Relaxed structures: P63/mmc Mg(0001) on 6H SiC(0001)B

4 cells of Mg(0001) on 4 of SiC(0001)B, with [1-210] along [11-20]; the film is strained by −2.1% and −2.1% in the plane and +1.1% along its normal. The learned potential PET-MAD placed the film on the substrate, for up to three pairs of terminations. DFT then relaxed up to 6 Å on each side of the interface, with the rest of the substrate held and the rest of the film rigid, and the same atoms of each slab alone.

The interface (36 C, 20 Mg and 36 Si atoms), relaxed in r2SCAN+rVV10:
92
Lattice="6.1485 0 0 -3.0743 5.3248 0 0 0 48" pbc="T T F"
C -1.537 4.437 7.187
Si 4.612 0.888 7.826
Si 1.535 0.819 8.075
Si -0.059 3.586 8.078
Si 3.133 3.585 8.076
C -0.014 1.767 8.535
C 3.088 1.767 8.531
C 1.537 4.454 8.535
C -1.537 4.438 8.892
Si -0.007 1.772 10.507
Si 3.079 1.77 10.505
Si 1.537 4.445 10.506
Si -1.538 4.436 10.674
C 1.536 2.662 11.109
C 3.091 0.009 11.158
C 6.13 0.011 11.158
C 4.609 2.641 11.159
Si 0 0 13.052
Si 3.074 0 13.052
Si -1.537 2.662 13.052
Si 1.537 2.662 13.052
C 0 1.775 13.683
C 3.074 1.775 13.683
C -1.537 4.437 13.683
C 1.537 4.437 13.683
Si 0 1.775 15.568
Si 3.074 1.775 15.568
Si -1.537 4.437 15.568
Si 1.537 4.437 15.568
C 1.537 0.887 16.194
C 4.611 0.887 16.194
C 0 3.55 16.194
C 3.074 3.55 16.194
Si 1.537 0.887 18.08
Si 4.611 0.887 18.08
Si 0 3.55 18.08
Si 3.074 3.55 18.08
C 0 0 18.704
C 3.074 0 18.704
C -1.537 2.662 18.704
C 1.537 2.662 18.704
Si 0 0 20.595
Si 3.074 0 20.595
Si -1.537 2.662 20.595
Si 1.537 2.662 20.595
C 1.537 0.887 21.226
C 4.611 0.887 21.226
C 0 3.55 21.226
C 3.074 3.55 21.226
Si 1.537 0.887 23.111
Si 4.611 0.887 23.111
Si 0 3.55 23.111
Si 3.074 3.55 23.111
C -0.001 1.775 23.734
C 3.074 1.775 23.734
C -1.537 4.437 23.734
C 1.537 4.437 23.733
Si -0.002 1.776 25.626
Si 3.075 1.776 25.626
Si -1.538 4.436 25.626
Si 1.536 4.438 25.623
C 0 0.001 26.243
C 3.073 0.001 26.241
C -1.538 2.663 26.245
C 1.536 2.662 26.243
Si 6.141 0 28.141
Si 1.533 2.668 28.14
Si 4.611 2.662 28.138
Si 0.014 5.316 28.138
C -0.012 1.781 28.811
C 3.086 1.782 28.817
C -1.537 4.423 28.817
Mg 1.547 0.881 30.408
Mg 4.612 0.9 30.434
Mg -0.011 3.542 30.434
Mg 3.088 3.541 30.431
Mg 1.557 2.644 32.987
Mg -1.519 2.65 33.011
Mg -3.05 5.315 32.987
Mg 0.016 5.314 32.983
Mg 1.561 0.872 35.617
Mg 4.636 0.872 35.617
Mg 0.024 3.534 35.617
Mg 3.098 3.534 35.617
Mg -1.511 2.647 38.238
Mg 1.563 2.647 38.238
Mg -3.048 5.309 38.238
Mg 0.026 5.309 38.238
Mg 1.561 0.872 40.881
Mg 4.635 0.872 40.881
Mg 0.024 3.534 40.881
Mg 3.098 3.534 40.881

The strained slab of P63/mmc Mg(0001) alone (20 Mg atoms), relaxed in r2SCAN+rVV10:
20
Lattice="6.1485 0 0 -3.0743 5.3248 0 0 0 24" pbc="T T F"
Mg 1.527 0.886 6.686
Mg 4.602 0.886 6.687
Mg -0.01 3.548 6.688
Mg 3.064 3.548 6.687
Mg -0.002 5.32 9.349
Mg 1.535 2.657 9.35
Mg 4.61 2.657 9.35
Mg 3.073 5.319 9.351
Mg 1.528 0.886 11.994
Mg 4.603 0.886 11.994
Mg -0.009 3.548 11.994
Mg 3.066 3.548 11.994
Mg 1.531 2.661 14.615
Mg 4.605 2.661 14.615
Mg -0.007 5.324 14.615
Mg 3.068 5.324 14.615
Mg 1.528 0.886 17.258
Mg 4.603 0.886 17.258
Mg -0.009 3.549 17.258
Mg 3.066 3.549 17.258

The interface (36 C, 20 Mg and 36 Si atoms), relaxed in r2SCAN+rVV10:
92
Lattice="6.1485 0 0 -3.0743 5.3248 0 0 0 48" pbc="T T F"
Si 0.003 1.832 6.856
Si -1.491 4.412 6.855
Si 1.49 4.412 6.857
C -0.001 0.001 7.079
C -1.518 2.674 7.11
C 1.524 2.672 7.107
C -0.001 5.307 7.107
Si 3.074 0.032 8.97
Si 1.565 2.648 8.969
Si 4.585 2.648 8.971
Si 0 0.001 9.082
C 0 1.78 9.616
C 3.074 1.776 9.636
C -1.533 4.436 9.616
C 1.532 4.436 9.616
Si 0 1.775 11.517
Si 3.074 1.775 11.517
Si -1.537 4.437 11.517
Si 1.537 4.437 11.517
C 1.537 0.887 12.143
C 4.611 0.887 12.143
C 0 3.55 12.143
C 3.074 3.55 12.143
Si 1.537 0.887 14.029
Si 4.611 0.887 14.029
Si 0 3.55 14.029
Si 3.074 3.55 14.029
C 0 0 14.653
C 3.074 0 14.653
C -1.537 2.662 14.653
C 1.537 2.662 14.653
Si 0 0 16.544
Si 3.074 0 16.544
Si -1.537 2.662 16.544
Si 1.537 2.662 16.544
C 1.537 0.887 17.175
C 4.611 0.887 17.175
C 0 3.55 17.175
C 3.074 3.55 17.175
Si 1.537 0.887 19.06
Si 4.611 0.887 19.06
Si 0 3.55 19.06
Si 3.074 3.55 19.06
C 0 1.775 19.686
C 3.074 1.775 19.686
C -1.537 4.437 19.686
C 1.537 4.437 19.686
Si 0 1.775 21.572
Si 3.074 1.775 21.572
Si -1.537 4.437 21.572
Si 1.537 4.437 21.572
C 0 0 22.196
C 3.074 0 22.196
C -1.537 2.662 22.196
C 1.537 2.662 22.196
Si -0.002 0.004 24.105
Si -1.536 2.667 24.091
Si 1.539 2.66 24.087
Si -0.004 5.321 24.089
C 0.002 1.792 24.716
C 3.078 1.772 24.703
C -1.536 4.437 24.735
C 1.527 4.428 24.706
Si 3.117 1.747 26.588
Si -0.007 1.784 26.619
Si -1.549 4.444 26.646
Si 1.53 4.438 26.596
C 1.526 0.905 27.243
C 4.638 0.87 27.204
C 3.057 3.54 27.24
C -0.006 3.566 27.287
Mg 2.978 5.297 28.665
Mg 2.265 2.228 28.91
Si -0.028 3.679 29.2
Mg 4.897 1.863 30.829
Mg -1.194 5.297 30.97
Mg 1.691 3.744 31.584
Mg 0.248 0.895 33.36
Mg 3.338 1.015 33.379
Mg -1.162 3.612 33.445
Mg 1.835 0.069 35.989
Mg 4.91 0.069 35.989
Mg 0.298 2.731 35.989
Mg 3.373 2.731 35.989
Mg 0.3 0.955 38.61
Mg 3.374 0.955 38.61
Mg -1.237 3.617 38.61
Mg 1.837 3.617 38.61
Mg 1.836 0.069 41.253
Mg 4.91 0.069 41.253
Mg 0.299 2.731 41.253
Mg 3.373 2.731 41.253

The interface (36 C, 20 Mg and 36 Si atoms), relaxed in r2SCAN+rVV10:
92
Lattice="6.1485 0 0 -3.0743 5.3248 0 0 0 48" pbc="T T F"
Si 1.538 0.93 6.835
Si 0.037 3.525 6.835
Si 3.036 3.524 6.834
C 0.026 1.786 7.121
C 3.053 1.784 7.117
C -1.538 4.434 7.082
C 1.537 4.404 7.119
Si -0.006 1.771 9.003
Si 3.081 1.769 9.001
Si 1.538 4.443 9.001
Si -1.538 4.436 9.093
C 3.078 0 9.635
C 6.144 0.002 9.636
C 4.61 2.658 9.635
C 1.538 2.662 9.654
Si 0 0 11.54
Si 3.074 0 11.54
Si -1.537 2.662 11.54
Si 1.537 2.662 11.54
C 0 1.775 12.171
C 3.074 1.775 12.171
C -1.537 4.437 12.171
C 1.537 4.437 12.171
Si 0 1.775 14.056
Si 3.074 1.775 14.056
Si -1.537 4.437 14.056
Si 1.537 4.437 14.056
C 1.537 0.887 14.682
C 4.611 0.887 14.682
C 0 3.55 14.682
C 3.074 3.55 14.682
Si 1.537 0.887 16.568
Si 4.611 0.887 16.568
Si 0 3.55 16.568
Si 3.074 3.55 16.568
C 0 0 17.192
C 3.074 0 17.192
C -1.537 2.662 17.192
C 1.537 2.662 17.192
Si 0 0 19.083
Si 3.074 0 19.083
Si -1.537 2.662 19.083
Si 1.537 2.662 19.083
C 1.537 0.887 19.714
C 4.611 0.887 19.714
C 0 3.55 19.714
C 3.074 3.55 19.714
Si 1.537 0.887 21.599
Si 4.611 0.887 21.599
Si 0 3.55 21.599
Si 3.074 3.55 21.599
C 0 1.775 22.225
C 3.074 1.775 22.225
C -1.537 4.437 22.225
C 1.537 4.437 22.225
Si -0.007 1.776 24.108
Si 3.07 1.771 24.124
Si -1.537 4.436 24.121
Si 1.537 4.431 24.117
C 0 0.01 24.719
C 1.522 2.651 24.732
C 4.61 2.659 24.749
C 0.003 5.32 24.723
Si 6.142 0.001 26.613
Si 1.523 2.661 26.639
Si 0.044 5.298 26.611
Si 4.599 2.666 26.664
C 1.563 4.42 27.231
C -0.019 1.766 27.313
C 3.052 1.774 27.267
C -1.541 4.454 27.264
Mg 3.052 3.644 28.684
Mg 2.272 0.479 28.931
Si -0.156 1.698 29.223
Mg 0.825 3.7 30.837
Mg 4.038 1.944 31.003
Mg 0.712 0.22 31.61
Mg 3.882 0.167 33.41
Mg 2.434 2.906 33.38
Mg -0.618 2.797 33.469
Mg 2.452 1.074 36.016
Mg 5.526 1.074 36.016
Mg 0.915 3.736 36.016
Mg 3.989 3.736 36.016
Mg 0.917 0.187 38.637
Mg 3.991 0.187 38.637
Mg -0.62 2.849 38.637
Mg 2.454 2.849 38.637
Mg 2.452 1.074 41.28
Mg 5.526 1.074 41.28
Mg 0.915 3.737 41.28
Mg 3.989 3.737 41.28

The slab of 6H SiC(0001)B alone (36 C and 36 Si atoms), relaxed in r2SCAN+rVV10:
72
Lattice="6.1485 0 0 -3.0743 5.3248 0 0 0 34.56" pbc="T T F"
Si 1.538 0.93 6.607
Si 0.037 3.525 6.606
Si 3.036 3.524 6.606
C 0.026 1.786 6.892
C 3.053 1.784 6.888
C -1.538 4.434 6.854
C 1.537 4.404 6.891
Si -0.006 1.771 8.774
Si 3.081 1.769 8.773
Si 1.538 4.443 8.773
Si -1.538 4.436 8.865
C 3.078 0 9.407
C 6.144 0.002 9.407
C 1.538 2.662 9.426
C 4.61 2.658 9.407
Si 0 0 11.312
Si 3.074 0 11.312
Si -1.537 2.662 11.312
Si 1.537 2.662 11.312
C 0 1.775 11.943
C 3.074 1.775 11.943
C -1.537 4.437 11.943
C 1.537 4.437 11.943
Si 0 1.775 13.828
Si 3.074 1.775 13.828
Si -1.537 4.437 13.828
Si 1.537 4.437 13.828
C 1.537 0.887 14.454
C 4.611 0.887 14.454
C 0 3.55 14.454
C 3.074 3.55 14.454
Si 1.537 0.887 16.34
Si 4.611 0.887 16.34
Si 0 3.55 16.34
Si 3.074 3.55 16.34
C 0 0 16.964
C 3.074 0 16.964
C -1.537 2.662 16.964
C 1.537 2.662 16.964
Si 0 0 18.855
Si 3.074 0 18.855
Si -1.537 2.662 18.855
Si 1.537 2.662 18.855
C 1.537 0.887 19.486
C 4.611 0.887 19.486
C 0 3.55 19.486
C 3.074 3.55 19.486
Si 1.537 0.887 21.371
Si 4.611 0.887 21.371
Si 0 3.55 21.371
Si 3.074 3.55 21.371
C 0 1.775 21.997
C 3.074 1.775 21.997
C -1.537 4.437 21.997
C 1.537 4.437 21.997
Si 0.01 1.781 23.897
Si 3.064 1.78 23.897
Si -1.537 4.437 23.863
Si 1.537 4.426 23.897
C 3.079 0.003 24.46
C 6.143 0.003 24.46
C 4.611 2.656 24.46
C 1.537 2.662 24.626
Si -1.537 2.774 26.332
Si -2.977 5.268 26.332
Si -0.098 5.268 26.333
Si 1.537 2.662 26.651
C -0.09 1.722 27.033
C 3.164 1.723 27.033
C -1.538 4.437 26.961
C 1.537 4.54 27.033
Si 4.611 0.887 27.918
